Relaxed crystal structures

K5Na3Nb5W3O24 (P1), relaxed in r2SCAN:
{"group": "P1", "cell": {"a": 7.904, "b": 7.909, "c": 7.899, "alpha": 90, "beta": 90, "gamma": 90}, "sites": [["K", "1a", 0, 0, 0], ["K", "1a", 0, 0.5003, 0.0001], ["K", "1a", 0.5004, 0.5002, 1], ["K", "1a", 0.5005, 1.0002, 1.0001], ["K", "1a", 1, 0.5001, 0.4994], ["Na", "1a", -0.003, 1.0069, 0.4962], ["Na", "1a", 0.5032, 0.4933, 0.4962], ["Na", "1a", 0.5032, 1.0072, 0.496], ["Nb", "1a", 0.2506, 0.2494, 0.2511], ["Nb", "1a", 0.2507, 0.2494, 0.7479], ["Nb", "1a", 0.7497, 0.25, 0.2504], ["Nb", "1a", 0.7494, 0.751, 0.2524], ["Nb", "1a", 0.7497, 0.2493, 0.7475], ["W", "1a", 0.251, 0.7508, 0.7475], ["W", "1a", 0.2507, 0.7507, 0.252], ["W", "1a", 0.7495, 0.7507, 0.7483], ["O", "1a", 0.0004, 0.2478, 0.7463], ["O", "1a", 0.0055, 0.7522, 0.2528], ["O", "1a", 0.2508, 0.7507, -0.0005], ["O", "1a", 0.2511, -0.0059, 0.2537], ["O", "1a", 0.2514, 0.2498, 0.9996], ["O", "1a", 0.251, 0.9936, 0.746], ["O", "1a", 0.252, 0.2481, 0.5], ["O", "1a", 0.252, 0.5067, 0.2527], ["O", "1a", 0.2519, 0.507, 0.7469], ["O", "1a", 0.2515, 0.7515, 0.5002], ["O", "1a", 0.4952, 0.751, 0.2541], ["O", "1a", 0.5002, 0.2497, 0.7444], ["O", "1a", 0.4995, 0.2497, 0.2558], ["O", "1a", 0.4999, 0.7508, 0.7463], ["O", "1a", 0.7486, 0.7519, 0.5046], ["O", "1a", 0.7488, 0.2481, 0.5006], ["O", "1a", 0.7484, 0.5067, 0.7466], ["O", "1a", 0.748, 0.5016, 0.2532], ["O", "1a", 0.7495, 0.9989, 0.2546], ["O", "1a", 0.7495, -0.006, 0.7458], ["O", "1a", 0.7494, 0.2498, -0.0009], ["O", "1a", 0.7497, 0.7508, 0.994], ["O", "1a", 1.0005, 0.7517, 0.7471], ["O", "1a", 1.0011, 0.2478, 0.2537]]}

Sr2NbO4 (I4/mmm), relaxed in r2SCAN:
{"group": "I4/mmm", "cell": {"a": 4.006, "c": 12.738}, "sites": [["Sr", "4e", 0, 0, 0.3532], ["Nb", "2a", 0, 0, 0], ["O", "4c", 0, 0.5, 0], ["O", "4e", 0, 0, 0.1635]]}
